Relaxed structures from a DFT study of the aqueous cleavage of the Si-Si bond of SiH-Si under the dimer of a nine-atom cage cut from Si(100) and capped with H (a cluster model of silicon) by water; 3 further explicit waters

They can include metastable forms and fragments. Learned potentials proposed many of the starting structures.

The reactants' complex (22 H, 4 O and 9 Si atoms, singlet), relaxed in B3LYP-D4 in a continuum of water:
35
pbc="F F F"
Si -0.965 3.715 0.733
Si -2.548 2.126 0.039
Si -3.22 0.84 1.892
Si -1.38 -0.119 3.002
Si 0.152 1.57 3.564
Si 0.794 2.315 1.427
Si 0.642 0.396 0.034
Si -1.197 0.82 -1.37
Si -0.083 -1.328 1.461
O 1.158 -1.053 -3.777
O 2.336 -3.234 -0.798
O 0.016 -3.021 -2.24
O 3.559 -1.454 -2.492
H -1.443 4.597 1.832
H -0.569 4.574 -0.418
H -3.735 2.716 -0.641
H -3.978 1.701 2.843
H -4.139 -0.241 1.436
H -1.841 -0.926 4.167
H -0.436 2.664 4.384
H 1.298 0.986 4.317
H 2.13 2.971 1.397
H 1.903 0.096 -0.693
H -0.813 1.608 -2.574
H -1.852 -0.439 -1.82
H -0.853 -2.369 0.73
H 1.051 -1.986 2.166
H 2.064 -1.139 -3.388
H 1.258 -1.295 -4.71
H 1.457 -3.229 -1.253
H 2.655 -4.146 -0.871
H 0.323 -2.289 -2.83
H -0.73 -2.653 -1.743
H 3.204 -2.104 -1.835
H 3.78 -0.669 -1.968

The products' complex (22 H, 4 O and 9 Si atoms, singlet), relaxed in B3LYP-D4 in a continuum of water:
35
pbc="F F F"
Si -1.285 3.049 2.241
Si -1.54 3.163 -0.094
Si 0.612 3.308 -1.02
Si 1.936 1.441 -0.48
Si 1.749 0.842 1.785
Si -0.478 0.859 2.526
Si -1.727 -0.428 1.005
Si -2.587 1.112 -0.581
Si 1.44 -0.289 -1.99
O -1.309 -3.147 -1.686
O 1.265 -3.227 1.202
O -0.696 -1.546 0.336
O 0.903 -4.657 -1.122
H -0.335 4.069 2.763
H -2.592 3.232 2.931
H -2.353 4.333 -0.532
H 0.528 3.428 -2.503
H 1.265 4.544 -0.504
H 3.363 1.81 -0.72
H 2.536 1.822 2.586
H 2.364 -0.498 1.991
H -0.566 0.373 3.932
H -2.869 -1.11 1.682
H -4.051 1.27 -0.351
H -2.385 0.671 -1.987
H -0.009 -0.349 -2.295
H 2.157 0.01 -3.261
H -0.511 -3.73 -1.599
H 1.642 -4.498 -1.729
H 2.099 -2.738 1.278
H -0.987 -2.091 -0.451
H -1.207 -2.701 -2.541
H 0.588 -2.541 0.986
H 1.143 -4.172 -0.293
H 1.9 -1.613 -1.503

An intermediate (22 H, 4 O and 9 Si atoms, singlet), relaxed in B3LYP-D4 in a continuum of water:
35
pbc="F F F"
Si -0.617 3.345 -1.176
Si 1.481 3.299 -0.117
Si 2.839 1.822 -1.335
Si 2.037 -0.388 -1.336
Si -0.234 -0.333 -1.942
Si -1.443 1.21 -0.643
Si -0.921 1.016 1.651
Si 0.934 2.45 2.007
Si 2.176 -1.376 0.809
O -0.227 -4.109 0.244
O -1.973 -2.601 1.38
O -0.611 -0.563 2.149
O -3.723 -1.954 -0.406
H -1.482 4.422 -0.617
H -0.509 3.56 -2.645
H 2.114 4.647 -0.026
H 2.945 2.368 -2.721
H 4.217 1.857 -0.763
H 2.746 -1.048 -2.484
H -0.444 0.03 -3.375
H -0.841 -1.684 -1.759
H -2.91 1.082 -0.892
H -2.08 1.46 2.472
H 0.504 3.578 2.883
H 2.069 1.764 2.68
H 3.666 -1.24 1.058
H 2.189 -2.822 0.309
H 0.645 -3.666 0.284
H -0.103 -4.951 0.711
H -1.284 -3.215 0.932
H -2.655 -2.32 0.672
H -1.471 -1.767 1.699
H 0.331 -0.868 1.873
H -4.052 -1.048 -0.289
H -3.31 -1.954 -1.286

An intermediate (22 H, 4 O and 9 Si atoms, singlet), relaxed in B3LYP-D4 in a continuum of water:
35
pbc="F F F"
Si 1.795 0.631 -1.669
Si 0.242 2.203 -0.882
Si -1.347 2.476 -2.592
Si -2.348 0.409 -3.069
Si -0.703 -1.144 -3.69
Si 0.518 -1.349 -1.691
Si -0.785 -1.119 0.285
Si -0.693 1.124 0.997
Si -2.901 -0.594 -1.02
O 1.999 0.231 4.344
O 2.863 -0.24 2.078
O 0.711 -1.576 1.381
O 0.049 -1.286 3.94
H 2.965 0.536 -0.749
H 2.328 0.99 -3.015
H 0.861 3.519 -0.542
H -2.393 3.447 -2.156
H -0.685 3.073 -3.789
H -3.393 0.582 -4.125
H -1.357 -2.426 -4.086
H 0.178 -0.737 -4.822
H 1.419 -2.541 -1.683
H -1.548 -2.243 0.912
H -2.038 1.689 1.303
H 0.171 1.427 2.178
H -3.985 0.213 -0.359
H -3.608 -1.866 -1.41
H 1.691 1.15 4.437
H 1.148 -0.389 4.285
H 2.059 -0.728 1.707
H 3.001 0.531 1.505
H 0.989 -2.497 1.247
H 2.438 0.122 3.366
H 0.256 -1.484 2.975
H 0.103 -2.134 4.408

A reactant or product on its own (16 H, 1 O and 9 Si atoms, singlet), relaxed in B3LYP-D4 in a continuum of water:
26
pbc="F F F"
O 0.365 -3.355 0.688
Si 0.24 -1.967 1.61
Si 2.007 -0.415 1.306
Si 0.981 1.706 1.398
Si 0.592 2.431 -0.798
Si -0.507 0.788 -2.071
Si 0.971 -0.863 -2.856
Si -2.269 -0.25 -0.908
Si -1.738 -0.715 1.332
Si -1.13 1.313 2.355
H 0.436 -3.256 -0.274
H 0.275 -2.459 3.013
H 2.668 -0.611 -0.013
H 3.042 -0.569 2.365
H 1.794 2.711 2.14
H -0.255 3.658 -0.772
H 1.876 2.779 -1.469
H -1.078 1.456 -3.277
H 0.432 -1.445 -4.115
H 2.323 -0.309 -3.126
H 1.107 -1.963 -1.867
H -2.641 -1.505 -1.621
H -3.459 0.646 -0.924
H -2.907 -1.367 1.99
H -1.033 1.151 3.832
H -2.09 2.412 2.066
